Relaxed structures: C2/m HgCdO2(010) on P63/mmc WSe2(0001)

2 cells of HgCdO2(010) on 8 of WSe2(0001), with [001] along [11-20]; the film is strained by +2.3% and −2.2% in the plane and −0.6% along its normal. The learned potential PET-MAD placed the film on the substrate, for up to three pairs of terminations. DFT then relaxed up to 6 Å on each side of the interface, with the rest of the substrate held and the rest of the film rigid, and the same atoms of each slab alone.

The interface (26 Cd, 26 Hg, 52 O, 64 Se and 32 W atoms), relaxed in r2SCAN+rVV10:
200
Lattice="-6.5986 0 0 3.2993 -11.4292 0 0 0 60.48" pbc="T T F"
Se -1.643 -10.484 6.952
Se 1.656 -10.484 6.952
Se -3.293 -7.626 6.952
Se 0.006 -7.626 6.952
Se -4.942 -4.769 6.952
Se -1.643 -4.769 6.952
Se -3.293 -1.912 6.952
Se 0.006 -1.912 6.952
W -3.296 -9.531 8.616
W 0.004 -9.531 8.616
W -1.646 -6.674 8.616
W 1.653 -6.674 8.616
W -3.296 -3.817 8.616
W 0.004 -3.817 8.616
W -4.945 -0.959 8.616
W -1.646 -0.959 8.616
Se -1.646 -10.484 10.276
Se 1.654 -10.484 10.276
Se -3.296 -7.627 10.276
Se 0.004 -7.627 10.276
Se -4.945 -4.769 10.276
Se -1.646 -4.769 10.276
Se -3.296 -1.912 10.276
Se 0.004 -1.912 10.276
Se -3.299 -9.524 13.592
Se 0 -9.524 13.592
Se -1.65 -6.667 13.592
Se 1.65 -6.667 13.592
Se -3.299 -3.81 13.592
Se 0 -3.81 13.592
Se -4.949 -0.952 13.592
Se -1.65 -0.952 13.592
W -1.65 -10.477 15.258
W 1.65 -10.477 15.258
W -3.299 -7.619 15.258
W 0 -7.619 15.258
W -4.949 -4.762 15.258
W -1.65 -4.762 15.258
W -3.299 -1.905 15.258
W 0 -1.905 15.258
Se -3.299 -9.524 16.925
Se 0 -9.524 16.925
Se -1.65 -6.667 16.925
Se 1.65 -6.667 16.925
Se -3.299 -3.81 16.925
Se 0 -3.81 16.925
Se -4.949 -0.952 16.925
Se -1.65 -0.952 16.925
Se -1.65 -10.477 20.134
Se 1.65 -10.477 20.134
Se -3.299 -7.619 20.134
Se 0 -7.619 20.134
Se -4.949 -4.762 20.134
Se -1.65 -4.762 20.134
Se -3.299 -1.905 20.134
Se 0 -1.905 20.134
W -3.299 -9.524 21.8
W 0 -9.524 21.8
W -1.65 -6.667 21.8
W 1.65 -6.667 21.8
W -3.299 -3.81 21.8
W 0 -3.81 21.8
W -4.949 -0.952 21.8
W -1.65 -0.952 21.8
Se -1.65 -10.477 23.466
Se 1.65 -10.477 23.466
Se -3.299 -7.619 23.466
Se 0 -7.619 23.466
Se -4.949 -4.762 23.466
Se -1.65 -4.762 23.466
Se -3.299 -1.905 23.466
Se 0 -1.905 23.466
Se -3.324 -9.52 26.725
Se -0.02 -9.522 26.72
Se -1.668 -6.665 26.73
Se 1.622 -6.663 26.732
Se -3.318 -3.813 26.728
Se -0.018 -3.807 26.724
Se -4.97 -0.954 26.729
Se -1.664 -0.948 26.73
W -1.668 -10.473 28.388
W 1.623 -10.471 28.397
W -3.325 -7.613 28.392
W -0.023 -7.626 28.398
W -4.979 -4.759 28.4
W -1.658 -4.758 28.397
W -3.314 -1.901 28.389
W -0.019 -1.911 28.4
Se -3.313 -9.514 30.043
Se -3.318 -3.805 30.034
Se -0.033 -9.53 30.065
Se -1.674 -6.668 30.064
Se 1.623 -6.666 30.074
Se -0.019 -3.807 30.084
Se -4.963 -0.952 30.055
Se -1.668 -0.95 30.07
O -2.502 -10.886 32.96
O -0.831 -5.157 32.959
O -4.489 -3.584 33.025
Hg 2.28 -10.082 33.053
O 0.472 -9.256 33.055
Cd -0.193 -7.209 33.102
Hg -2.662 -4.383 33.055
Cd -5.148 -1.52 33.089
Cd -1.06 -10.075 34.587
Cd 0.603 -4.356 34.597
O -1.673 -7.887 34.657
Hg -3.526 -7.213 34.675
O 1.221 -6.535 34.719
O -0.022 -2.172 34.658
Hg -1.878 -1.499 34.663
O -3.732 -0.827 34.692
O -2.515 -10.716 36.337
O -0.863 -5.003 36.337
Hg 2.209 -10.065 36.364
O 0.336 -9.414 36.371
Cd -0.262 -7.211 36.407
Hg -2.734 -4.344 36.365
O -4.605 -3.688 36.375
Cd -5.211 -1.489 36.404
Cd -1.102 -10.059 38.066
O -1.732 -7.93 38.067
Hg -3.577 -7.201 38.066
O 1.175 -6.475 38.066
Cd 0.548 -4.345 38.066
O -0.083 -2.215 38.067
Hg -1.927 -1.487 38.066
O -3.774 -0.76 38.066
O -2.557 -10.787 39.788
Hg 2.197 -10.059 39.787
O 0.351 -9.332 39.787
Cd -0.277 -7.202 39.787
O -0.907 -5.072 39.788
Hg -2.752 -4.344 39.787
O -4.598 -3.617 39.787
Cd -5.226 -1.487 39.787
Cd -1.102 -10.059 41.508
O -1.732 -7.93 41.509
Hg -3.577 -7.201 41.508
O 1.175 -6.475 41.508
Cd 0.548 -4.345 41.508
O -0.083 -2.215 41.509
Hg -1.927 -1.487 41.508
O -3.774 -0.76 41.508
O -2.557 -10.787 43.23
Hg 2.197 -10.059 43.229
O 0.351 -9.332 43.229
Cd -0.277 -7.202 43.229
O -0.907 -5.072 43.23
Hg -2.752 -4.344 43.229
O -4.598 -3.617 43.229
Cd -5.226 -1.487 43.229
O 1.175 -6.475 44.95
O -3.774 -0.76 44.95
Cd -1.102 -10.059 44.95
O -1.732 -7.93 44.951
Hg -3.577 -7.201 44.95
Cd 0.548 -4.345 44.95
O -0.083 -2.215 44.951
Hg -1.927 -1.487 44.95
O -2.557 -10.787 46.672
Hg 2.197 -10.059 46.671
O 0.351 -9.332 46.671
Cd -0.277 -7.202 46.671
O -0.907 -5.072 46.672
Hg -2.752 -4.344 46.671
O -4.598 -3.617 46.671
Cd -5.226 -1.487 46.671
Cd -1.102 -10.059 48.392
O -1.732 -7.93 48.393
Hg -3.577 -7.201 48.392
O 1.175 -6.475 48.391
Cd 0.548 -4.345 48.392
O -0.083 -2.215 48.393
Hg -1.927 -1.487 48.392
O -3.774 -0.76 48.391
Cd -0.273 -7.202 50.05
Cd -5.222 -1.487 50.05
O -2.529 -10.713 50.117
Hg 2.203 -10.057 50.102
O 0.334 -9.405 50.105
O -0.879 -4.998 50.117
Hg -2.746 -4.342 50.102
O -4.615 -3.69 50.105
O -1.718 -7.891 51.765
Hg -3.563 -7.201 51.769
O 1.19 -6.511 51.751
O -0.068 -2.177 51.765
Hg -1.914 -1.486 51.769
O -3.759 -0.797 51.751
Cd -1.088 -10.059 51.91
Cd 0.562 -4.345 51.91
Cd -0.255 -7.201 53.325
Cd -5.204 -1.487 53.325
O -2.57 -10.88 53.507
Hg 2.223 -10.054 53.505
O 0.412 -9.239 53.488
O -0.92 -5.165 53.507
Hg -2.726 -4.34 53.505
O -4.537 -3.525 53.488

The strained slab of C2/m HgCdO2(010) alone (26 Cd, 26 Hg and 52 O atoms), relaxed in r2SCAN+rVV10:
104
Lattice="-6.5986 0 0 3.2993 -11.4292 0 0 0 33.6" pbc="T T F"
O -2.581 -10.882 6.534
Hg 2.209 -10.06 6.548
O 0.401 -9.238 6.544
O -0.932 -5.167 6.535
Hg -2.74 -4.345 6.548
O -4.548 -3.524 6.544
Cd -0.268 -7.203 6.698
Cd -5.216 -1.488 6.698
Cd -1.096 -10.06 8.138
Cd 0.554 -4.346 8.138
O -1.722 -7.892 8.266
Hg -3.572 -7.203 8.262
O 1.178 -6.513 8.274
O -0.072 -2.178 8.267
Hg -1.922 -1.488 8.262
O -3.771 -0.799 8.274
O -2.528 -10.714 9.914
Hg 2.197 -10.059 9.927
O 0.323 -9.405 9.919
O -0.879 -5 9.914
Hg -2.752 -4.345 9.927
O -4.626 -3.691 9.92
Cd -0.279 -7.203 9.984
Cd -5.228 -1.488 9.984
Cd -1.105 -10.06 11.637
O -1.735 -7.931 11.638
Hg -3.58 -7.202 11.637
O 1.172 -6.476 11.636
Cd 0.545 -4.346 11.637
O -0.086 -2.216 11.638
Hg -1.931 -1.488 11.637
O -3.777 -0.761 11.636
O -2.56 -10.788 13.359
Hg 2.194 -10.06 13.358
O 0.348 -9.333 13.357
Cd -0.28 -7.203 13.358
O -0.911 -5.074 13.359
Hg -2.755 -4.345 13.358
O -4.601 -3.618 13.357
Cd -5.229 -1.488 13.358
Cd -1.105 -10.06 15.079
O -1.735 -7.931 15.079
Hg -3.58 -7.202 15.079
O 1.172 -6.476 15.078
Cd 0.545 -4.346 15.079
O -0.086 -2.216 15.079
Hg -1.931 -1.488 15.079
O -3.777 -0.761 15.078
O -2.56 -10.788 16.8
Hg 2.194 -10.06 16.8
O 0.348 -9.333 16.799
Cd -0.28 -7.203 16.8
O -0.911 -5.074 16.8
Hg -2.755 -4.345 16.8
O -4.601 -3.618 16.799
Cd -5.229 -1.488 16.8
Cd -1.105 -10.06 18.52
O -1.735 -7.931 18.521
Hg -3.58 -7.202 18.52
O 1.172 -6.476 18.52
Cd 0.545 -4.346 18.52
O -0.086 -2.216 18.521
Hg -1.931 -1.488 18.52
O -3.777 -0.761 18.52
O -2.56 -10.788 20.242
Hg 2.194 -10.06 20.241
O 0.348 -9.333 20.241
Cd -0.28 -7.203 20.241
O -0.911 -5.074 20.242
Hg -2.755 -4.345 20.241
O -4.601 -3.618 20.241
Cd -5.229 -1.488 20.241
Cd -1.105 -10.06 21.962
O -1.735 -7.931 21.963
Hg -3.58 -7.202 21.962
O 1.172 -6.476 21.962
Cd 0.545 -4.346 21.962
O -0.086 -2.216 21.963
Hg -1.931 -1.488 21.962
O -3.777 -0.761 21.962
Cd -0.276 -7.203 23.62
Cd -5.225 -1.488 23.62
O -2.532 -10.714 23.688
Hg 2.2 -10.058 23.672
O 0.331 -9.406 23.676
O -0.882 -5 23.688
Hg -2.749 -4.343 23.672
O -4.618 -3.691 23.676
O -1.721 -7.893 25.335
Hg -3.566 -7.202 25.339
O 1.187 -6.512 25.322
O -0.071 -2.178 25.335
Hg -1.917 -1.488 25.339
O -3.762 -0.798 25.322
Cd -1.091 -10.06 25.48
Cd 0.559 -4.346 25.48
Cd -0.259 -7.202 26.896
Cd -5.207 -1.488 26.896
O -2.573 -10.881 27.078
Hg 2.22 -10.055 27.076
O 0.409 -9.24 27.059
O -0.923 -5.166 27.078
Hg -2.729 -4.341 27.076
O -4.54 -3.526 27.059
